Relaxed structures from a DFT study of antisite disorder in Al3Nb (I4/mmm); D022 structure, long-range order parameter 0.75, where 1 is ordered and 0 random

They can include metastable forms, forms that only their symmetry keeps from distorting, and reference structures, such as a clean host or a free molecule. Many lattices were held, and may come from another functional. Learned potentials proposed many of the starting structures, and made any amorphous part.

A periodic cell (144 Al and 48 Nb atoms), relaxed in PBEsol with the lattice free:
192
Lattice="-7.798 7.7729 -8.4299 3.9018 11.6986 8.4627 11.7069 3.8834 -8.4415" pbc="T T T"
Al 3.899 13.57 -14.782
Nb 5.929 9.664 -12.787
Al 3.921 11.642 -12.758
Nb 2.045 9.699 -12.662
Al 0.007 11.583 -12.713
Al 5.804 13.582 -12.628
Nb 7.7 13.593 -10.675
Al 2.039 7.766 -10.557
Al 5.88 7.801 -10.55
Al 0.028 9.723 -10.595
Al 3.95 9.729 -10.572
Al 7.805 9.745 -10.595
Al -1.938 11.604 -10.579
Al 1.995 11.644 -10.579
Al 5.83 11.608 -10.601
Al 0.038 13.559 -10.598
Al 5.827 15.598 -10.586
Al 3.921 17.468 -10.551
Al 5.852 19.385 -10.557
Al -3.867 9.711 -10.504
Al 3.875 13.605 -10.53
Al 1.975 15.57 -10.531
Nb 0.059 7.769 -8.483
Nb -5.819 9.655 -8.471
Al 9.751 9.746 -8.465
Nb 0.031 11.647 -8.488
Nb 7.797 11.687 -8.459
Al 5.842 13.609 -8.537
Al 9.635 5.82 -8.358
Al 5.837 5.88 -8.372
Al -3.822 7.788 -8.42
Nb 3.914 7.84 -8.407
Nb 7.753 7.885 -8.436
Al -1.911 9.724 -8.428
Al 1.973 9.741 -8.428
Al 5.83 9.778 -8.439
Nb 3.892 11.686 -8.424
Al 1.936 13.641 -8.433
Nb 7.788 15.53 -8.447
Nb 3.914 15.556 -8.397
Al 1.928 17.462 -8.382
Al 5.859 17.473 -8.374
Nb 3.923 19.323 -8.423
Nb 7.781 19.374 -8.422
Al 2.019 5.845 -8.337
Al -3.814 9.736 -6.375
Al 11.698 9.757 -6.361
Al -5.799 11.653 -6.373
Al 9.735 19.41 -6.356
Al 7.833 21.422 -6.368
Al 5.845 3.777 -6.301
Nb 9.647 3.865 -6.339
Al -3.797 5.84 -6.34
Al 0.048 5.834 -6.335
Al 7.749 5.907 -6.329
Al -5.821 7.815 -6.341
Al -1.852 7.796 -6.333
Al 1.992 7.78 -6.282
Al 9.691 7.842 -6.343
Al 5.846 7.902 -6.287
Al 0.053 9.737 -6.324
Al 3.884 9.767 -6.268
Al 7.769 9.769 -6.311
Al -1.92 11.685 -6.343
Al 1.961 11.686 -6.32
Al 5.825 11.699 -6.31
Al 9.745 11.652 -6.332
Al -3.865 13.582 -6.337
Al 0.006 13.578 -6.348
Al 3.906 13.623 -6.292
Al 7.77 13.609 -6.322
Al 5.874 15.544 -6.288
Al 1.946 15.566 -6.291
Al 9.762 15.592 -6.318
Al 3.913 17.509 -6.268
Al 7.81 17.485 -6.329
Al 1.936 19.435 -6.274
Nb 5.852 19.52 -6.317
Al 3.827 21.322 -6.253
Nb 4.043 5.813 -6.219
Nb -1.909 5.819 -4.258
Al -3.882 7.809 -4.264
Al 11.709 7.812 -4.272
Al 7.87 19.461 -4.287
Al 0.006 3.878 -4.167
Al 3.895 3.874 -4.24
Nb 1.894 5.837 -4.152
Al 5.848 5.807 -4.17
Nb 9.766 5.898 -4.241
Al 0.023 7.797 -4.194
Al 3.917 7.772 -4.194
Al 7.759 7.808 -4.181
Nb -1.878 9.731 -4.225
Nb 9.74 9.724 -4.203
Nb 1.953 9.761 -4.162
Al -3.913 11.64 -4.22
Al 0 11.685 -4.198
Al 3.876 11.728 -4.194
Al 7.803 11.673 -4.209
Al 11.695 11.676 -4.211
Nb 1.881 13.614 -4.201
Nb 5.901 13.619 -4.201
Al 9.725 13.597 -4.237
Nb -1.931 13.663 -4.238
Al -0.046 15.558 -4.183
Al 7.877 15.564 -4.202
Al 11.736 15.577 -4.151
Nb 3.912 15.661 -4.168
Nb -1.984 17.496 -4.158
Nb 1.777 17.501 -4.161
Nb 6.019 17.51 -4.207
Nb 9.826 17.522 -4.182
Nb 5.824 9.795 -4.138
Nb 3.922 19.353 -4.117
Nb 1.871 21.323 -4.147
Al -1.996 3.918 -2.078
Al 1.989 3.908 -2.053
Al 3.874 5.849 -2.085
Al -0.013 5.889 -2.07
Al -1.949 7.808 -2.126
Al 1.931 7.833 -2.054
Al 5.832 7.806 -2.107
Al 0.006 9.756 -2.071
Al 3.89 9.831 -2.077
Al 7.789 9.794 -2.073
Al 9.781 11.64 -2.085
Al -1.97 11.656 -2.123
Al 1.93 11.706 -2.065
Al 5.856 11.722 -2.077
Al -3.92 13.591 -2.139
Al -0.024 13.591 -2.064
Al 3.913 13.624 -2.118
Al 7.815 13.633 -2.081
Al 11.732 13.577 -2.084
Al 1.958 15.554 -2.097
Al 5.925 15.593 -2.113
Al 9.775 15.595 -2.054
Al 13.658 15.575 -2.093
Al 3.96 17.503 -2.067
Al 7.862 17.558 -2.078
Al 1.971 19.449 -2.078
Al -0.081 1.917 -2.03
Al -2.02 15.54 -2.031
Al -3.984 17.48 -2.012
Al -0.014 17.497 -2.036
Al 11.713 17.581 -2.048
Al -2.044 19.412 -2.023
Al 5.899 5.831 -0.074
Al -1.999 9.746 -0.066
Al 0.033 3.855 0.023
Nb 3.97 3.958 -0.018
Al 1.98 5.915 0.013
Al 3.99 7.818 0.014
Al 7.707 7.839 -0.005
Nb -0.047 7.859 0.041
Al 1.971 9.748 0.035
Al 5.829 9.813 0.015
Nb 3.889 11.745 0.044
Nb 7.794 11.706 0.026
Al -1.974 13.567 0.006
Al 1.944 13.643 0.022
Al 5.851 13.645 0.022
Nb 9.805 13.633 -0.011
Al 0.02 15.551 0.038
Nb 3.954 15.571 -0.01
Al 11.714 15.553 0.024
Nb 15.504 15.571 0.044
Al 2.046 17.505 0.024
Nb -0.016 11.65 0.065
Al 13.578 13.599 0.062
Nb 7.766 15.584 0.054
Nb -1.825 17.563 0.094
Al 1.935 7.816 2.098
Al 5.851 7.81 2.09
Al 0.032 9.756 2.134
Al 3.892 9.812 2.135
Al 7.761 9.798 2.119
Al 1.959 11.716 2.146
Al 0.035 13.605 2.144
Al 2.043 15.564 2.127
Al 5.828 11.708 2.152
Al 3.927 13.638 2.162
Al 7.756 13.605 2.168
Al 5.857 15.584 2.188
Nb 1.936 5.862 4.124
Al 3.881 7.788 4.21
Nb 1.95 9.727 4.236
Al 0.047 15.577 4.207
Al 3.873 11.678 4.289
Al 7.721 11.679 4.301
Nb 1.982 13.669 4.27
Nb 5.814 13.602 4.367

A periodic cell (144 Al and 48 Nb atoms), relaxed in PBEsol with the lattice free:
192
Lattice="13.6336 -1.9427 -4.2134 -1.9589 5.8603 -12.6898 5.8438 13.6153 4.2087" pbc="T T T"
Al 9.807 3.925 -14.799
Nb 7.811 5.739 -14.825
Al 11.7 5.88 -14.811
Al 9.738 7.787 -14.782
Al 13.605 7.828 -14.793
Al 7.848 3.871 -12.711
Al 11.678 3.925 -12.669
Nb 5.854 5.74 -12.698
Nb 9.756 5.892 -12.698
Nb 13.568 5.859 -12.707
Al 3.9 7.734 -12.665
Al 7.731 7.75 -12.73
Al 11.666 7.859 -12.696
Al 9.623 9.777 -12.682
Nb 13.595 9.828 -12.719
Al 11.653 11.738 -12.681
Al 15.549 11.717 -12.72
Nb 13.633 13.677 -12.651
Nb 1.892 5.719 -12.628
Al 5.865 9.724 -12.644
Al 15.562 15.607 -12.623
Nb 3.825 9.73 -10.755
Al 13.615 3.946 -10.559
Al 9.741 3.961 -10.576
Al -0.032 5.909 -10.574
Al 3.903 5.872 -10.599
Al 11.674 5.882 -10.598
Al 1.933 7.744 -10.581
Al 5.858 7.758 -10.612
Al 9.711 7.766 -10.573
Al 13.599 7.815 -10.618
Al 7.765 9.787 -10.582
Al 11.689 9.766 -10.604
Al 15.529 9.775 -10.607
Al 13.605 11.7 -10.576
Al 1.939 11.775 -10.626
Al 5.772 11.771 -10.609
Al 7.744 13.599 -10.605
Al 15.56 13.57 -10.555
Al 3.849 13.694 -10.612
Al 9.766 15.55 -10.551
Al 5.765 15.574 -10.565
Al 11.605 17.5 -10.579
Al 11.721 1.931 -10.543
Al 5.936 3.895 -10.539
Al 7.79 5.849 -10.544
Al 9.737 11.779 -10.549
Al 11.696 13.64 -10.539
Al 13.631 15.57 -10.518
Al 17.516 15.569 -10.548
Nb 3.878 7.826 -8.55
Al 5.805 9.759 -8.567
Al 9.783 1.928 -8.453
Al -0.042 3.922 -8.466
Nb 11.654 3.953 -8.468
Al 1.91 5.875 -8.464
Al 13.605 5.897 -8.484
Nb 7.836 7.833 -8.454
Nb 11.684 7.831 -8.494
Nb 15.526 7.842 -8.482
Al 13.616 9.741 -8.475
Nb 1.908 9.78 -8.509
Al 9.761 9.76 -8.478
Nb 15.54 11.641 -8.456
Nb 7.811 11.69 -8.476
Nb 11.698 11.656 -8.474
Nb 3.872 11.776 -8.527
Al 13.636 13.612 -8.455
Al 7.802 15.537 -8.471
Nb 3.922 19.43 -8.467
Al 5.882 1.974 -8.423
Nb 7.907 3.845 -8.441
Al 3.827 3.919 -8.429
Al 5.886 5.793 -8.371
Al 9.749 5.873 -8.435
Al 9.767 13.637 -8.365
Al 5.826 13.663 -8.409
Al 15.676 15.505 -8.431
Nb 3.804 15.614 -8.433
Nb 11.73 15.587 -8.45
Al 5.801 17.466 -8.402
Al 9.757 17.472 -8.403
Al 13.631 3.935 -6.36
Nb 3.896 5.819 -6.427
Al 15.561 5.89 -6.362
Al 1.932 7.811 -6.406
Nb 5.796 7.774 -6.406
Al 13.624 7.808 -6.351
Al 3.867 9.789 -6.421
Al 5.826 11.71 -6.396
Al 3.832 13.607 -6.379
Al 11.757 13.601 -6.359
Nb 7.813 13.766 -6.37
Al 5.737 15.516 -6.35
Al 9.765 0.061 -6.311
Al 3.897 1.883 -6.342
Al 7.793 1.928 -6.264
Al 11.717 1.954 -6.327
Al 1.9 3.877 -6.328
Al 5.889 3.878 -6.336
Al 9.783 3.903 -6.277
Al 7.847 5.867 -6.317
Al 11.698 5.866 -6.339
Al 9.792 7.813 -6.325
Al 7.796 9.735 -6.328
Al 11.706 9.744 -6.348
Al 15.557 9.736 -6.335
Al 17.498 11.639 -6.341
Al 9.773 11.685 -6.344
Al 13.645 11.65 -6.345
Al 15.578 13.55 -6.336
Al 9.86 15.557 -6.342
Al 13.654 15.554 -6.342
Al 7.761 17.465 -6.301
Al 3.892 3.903 -4.353
Al 3.864 7.809 -4.407
Al 5.833 5.898 -4.338
Al 7.789 7.842 -4.34
Nb 5.737 9.779 -4.297
Al 3.821 11.679 -4.278
Nb 7.804 11.694 -4.25
Nb 9.844 13.594 -4.253
Nb 1.99 1.85 -4.233
Nb 5.776 1.884 -4.179
Nb 9.812 1.963 -4.154
Nb 13.654 1.987 -4.204
Nb 0.009 3.87 -4.232
Nb 7.75 3.933 -4.211
Al 11.721 3.926 -4.183
Nb 1.918 5.911 -4.243
Nb 9.828 5.89 -4.165
Nb 13.621 5.862 -4.207
Al 11.726 7.816 -4.216
Al 15.559 7.802 -4.233
Nb 9.848 9.738 -4.24
Nb 13.659 9.746 -4.184
Nb 17.502 9.742 -4.187
Al 11.744 11.671 -4.228
Al 15.575 11.656 -4.19
Nb 17.484 13.548 -4.226
Nb 5.745 13.581 -4.234
Nb 13.677 13.607 -4.192
Al 3.894 15.514 -4.221
Al 7.775 15.513 -4.222
Al 7.762 -0.024 -4.11
Al 11.721 -0.014 -4.145
Al 5.835 3.936 -2.206
Al 7.758 5.93 -2.159
Al 5.785 7.891 -2.16
Al 3.834 9.739 -2.161
Al 7.793 9.732 -2.199
Al 5.803 -0.059 -2.068
Al 3.888 1.85 -2.078
Al 0.027 1.929 -2.1
Al 7.769 1.875 -2.11
Al 1.954 3.887 -2.146
Al 9.664 3.929 -2.077
Al 13.666 3.939 -2.102
Al 3.881 5.925 -2.144
Al 11.684 5.923 -2.071
Al 15.574 5.887 -2.119
Al 9.745 7.836 -2.124
Al 13.641 7.809 -2.069
Al 17.518 7.813 -2.096
Al 11.701 9.717 -2.095
Al 15.58 9.706 -2.085
Al 5.798 11.656 -2.148
Al 9.776 11.653 -2.133
Al 13.598 11.681 -2.074
Al 17.577 11.681 -2.089
Al 7.798 13.58 -2.145
Al 11.704 13.616 -2.102
Al 5.843 15.483 -2.112
Al 3.96 3.88 -0.137
Nb 7.752 7.889 -0.059
Al 1.968 1.932 -0.021
Al 1.971 5.874 -0.045
Al 5.837 5.882 -0.026
Al 9.67 5.897 -0.008
Nb 11.676 7.824 0.047
Nb 3.857 7.872 -0.033
Al 9.713 9.723 -0.003
Al 13.617 9.728 0.049
Al 5.802 9.767 -0.031
Nb 7.789 11.631 0.001
Nb 11.623 11.605 0.024
Al 15.574 11.701 0.004
Al 5.853 13.589 -0.008
Al 9.733 13.561 -0.01
Al 5.831 11.659 2.128
Al 9.718 11.652 2.131
Al 7.781 13.557 2.124

A periodic cell (144 Al and 48 Nb atoms), relaxed in PBEsol with the lattice free:
192
Lattice="-1.9662 -13.7129 -4.201 13.6453 -1.9495 -4.1777 5.8744 -5.8829 12.6326" pbc="T T T"
Al 9.728 -15.605 -6.278
Al 7.785 -13.682 -6.254
Al 11.768 -13.671 -6.293
Al 11.744 -9.766 -6.278
Nb 9.783 -11.736 -6.243
Nb 1.967 -13.693 -4.252
Nb 13.604 -17.573 -4.194
Al 7.764 -15.668 -4.171
Al 11.72 -15.623 -4.178
Nb 5.771 -13.65 -4.198
Al 3.864 -11.707 -4.242
Al 7.808 -11.744 -4.186
Al 11.732 -11.726 -4.191
Nb 5.83 -9.78 -4.158
Al 11.723 -7.857 -4.177
Nb 9.781 -13.712 -4.142
Nb 9.762 -9.801 -4.116
Al 7.799 -7.874 -4.144
Nb 9.713 -5.959 -4.104
Nb 11.762 -3.878 -4.128
Al 13.639 -15.67 -2.064
Al 5.799 -15.638 -2.123
Al 0.071 -13.678 -2.117
Al 3.857 -13.673 -2.098
Al 1.938 -11.734 -2.124
Al 5.761 -11.736 -2.079
Al 13.632 -11.736 -2.053
Al 0.02 -9.772 -2.106
Al 3.854 -9.792 -2.087
Al 1.932 -7.844 -2.119
Al 13.657 -7.835 -2.057
Al 3.888 -5.921 -2.112
Al 11.743 -5.899 -2.083
Al 5.791 -3.936 -2.131
Al 9.807 -3.931 -2.068
Al 13.723 -3.925 -2.104
Al 11.695 -17.608 -2.047
Al 9.762 -15.668 -2.024
Al 7.746 -13.717 -2.049
Al 11.743 -13.696 -2.005
Al 9.807 -11.716 -1.992
Al 7.771 -9.801 -2.029
Al 11.747 -9.798 -2.038
Al 5.76 -7.867 -2.041
Al 9.841 -7.86 -2.029
Al 7.821 -5.92 -2.031
Al 7.848 -1.953 -2.043
Al 1.974 -5.897 -0.077
Al 1.982 -1.976 -0.073
Nb 7.717 -15.768 0.035
Nb 3.884 -15.665 0.004
Nb 15.525 -15.549 0.039
Nb 0.006 -11.745 -0.008
Nb 3.862 -11.708 0.012
Al 7.775 -11.696 -0.006
Al 1.913 -9.801 0.008
Nb 0.045 -7.824 0.045
Al 7.807 -7.77 0.024
Al 5.796 -5.908 -0.005
Al 9.848 -5.871 0.024
Al 13.677 -5.853 0.043
Nb 0.089 -4.021 -0.013
Al 7.827 -4.036 0.012
Nb 3.871 -3.914 -0.044
Nb 11.785 -3.858 -0.03
Al 5.881 -1.982 -0.047
Al 13.699 -17.651 0.068
Al 9.744 -17.635 0.081
Nb 11.718 -15.743 0.081
Al 1.944 -13.709 0.1
Al 5.813 -13.735 0.086
Nb 9.691 -13.665 0.069
Al 13.587 -13.689 0.109
Nb 15.533 -11.752 0.059
Nb 11.745 -11.651 0.082
Al 5.817 -9.754 0.053
Al 13.678 -9.772 0.06
Al 9.77 -9.723 0.089
Nb 3.825 -7.869 0.069
Nb 11.778 -7.831 0.078
Al 15.593 -17.654 2.108
Al 7.695 -17.645 2.141
Al 9.743 -15.676 2.131
Al 7.764 -13.776 2.098
Al 11.73 -13.705 2.121
Al 3.831 -13.63 2.129
Al 1.894 -11.711 2.105
Al 5.816 -11.744 2.1
Al 9.779 -11.73 2.122
Al 3.843 -9.81 2.149
Al 7.811 -9.738 2.053
Al 1.936 -7.889 2.14
Al 5.812 -7.837 2.125
Al 3.897 -5.889 2.098
Al 7.817 -5.876 2.092
Al 11.744 -5.833 2.131
Al 2.002 -3.879 2.114
Al 5.785 -3.911 2.065
Al 9.818 -3.905 2.086
Al 3.921 -1.92 2.075
Al 13.665 -19.601 2.165
Al 11.753 -17.668 2.153
Nb 2.006 -15.702 2.176
Nb 13.678 -15.703 2.153
Al 15.592 -13.682 2.169
Al 13.648 -11.739 2.179
Al 11.748 -9.774 2.206
Al 15.581 -9.838 2.162
Al 9.823 -7.779 2.162
Al 13.609 -7.816 2.197
Al 15.585 -5.829 2.162
Nb 5.691 -15.676 2.264
Nb 9.791 -13.728 4.133
Nb 5.833 -5.849 4.125
Nb 5.741 -17.772 4.245
Al 9.741 -17.669 4.213
Al 3.797 -15.694 4.234
Al 7.781 -15.674 4.179
Al 11.72 -15.669 4.21
Nb 13.676 -13.69 4.248
Nb 5.844 -13.602 4.16
Al 3.854 -11.703 4.247
Al 7.859 -11.731 4.157
Al 5.901 -9.841 4.233
Al 9.74 -9.815 4.201
Nb 17.504 -9.803 4.24
Al 3.932 -7.902 4.223
Al 15.575 -7.86 4.234
Al 7.815 -7.838 4.197
Nb 17.515 -6.036 4.233
Al 2.001 -5.883 4.23
Nb 9.766 -5.801 4.199
Al 3.901 -3.867 4.246
Al 11.743 -19.575 4.297
Al 15.629 -19.548 4.269
Nb 13.703 -17.637 4.289
Al 15.609 -15.66 4.277
Nb 17.556 -13.687 4.256
Al 11.732 -11.753 4.268
Al 15.606 -11.757 4.269
Nb 13.69 -9.777 4.319
Al 11.687 -7.835 4.31
Nb 13.63 -5.892 4.285
Al 7.76 -3.909 4.254
Nb 5.801 -15.655 6.143
Al 7.833 -13.715 6.243
Nb 7.849 -9.837 6.192
Al 9.742 -19.566 6.299
Al 3.85 -17.622 6.327
Al 7.761 -17.623 6.279
Al 9.784 -15.621 6.274
Al 3.855 -13.676 6.305
Al 11.747 -13.733 6.321
Al 5.849 -11.769 6.309
Al 9.791 -11.83 6.317
Al 3.85 -9.799 6.338
Al 5.867 -7.859 6.262
Al 9.692 -7.815 6.298
Al 3.928 -5.93 6.273
Al 7.751 -5.89 6.28
Al 11.691 -5.873 6.342
Al 5.827 -4.011 6.308
Al 11.774 -17.583 6.356
Al 13.681 -15.659 6.385
Al 15.628 -13.735 6.364
Al 13.691 -11.793 6.384
Al 17.556 -11.794 6.392
Al 11.766 -9.828 6.404
Al 15.596 -9.84 6.444
Al 17.496 -7.861 6.384
Al 13.727 -7.835 6.403
Al 5.872 -17.584 8.323
Al 5.858 -13.727 8.321
Al 5.867 -9.816 8.324
Al 9.77 -9.821 8.325
Al 3.939 -19.565 8.422
Nb 7.828 -15.654 8.356
Nb 3.938 -15.617 8.421
Al 9.781 -13.732 8.404
Nb 7.818 -11.845 8.408
Nb 7.717 -7.767 8.417
Al 11.715 -7.729 8.41
Al 9.723 -5.892 8.376
Nb 11.774 -11.821 8.491
Al 13.671 -9.799 8.52
Nb 15.621 -7.816 8.503
Al 5.78 -5.946 8.45
Nb 7.851 -9.798 10.411
Al 5.869 -11.78 10.501
Al 5.83 -7.911 10.54
Al 9.746 -7.807 10.471
Al 7.827 -5.893 10.517
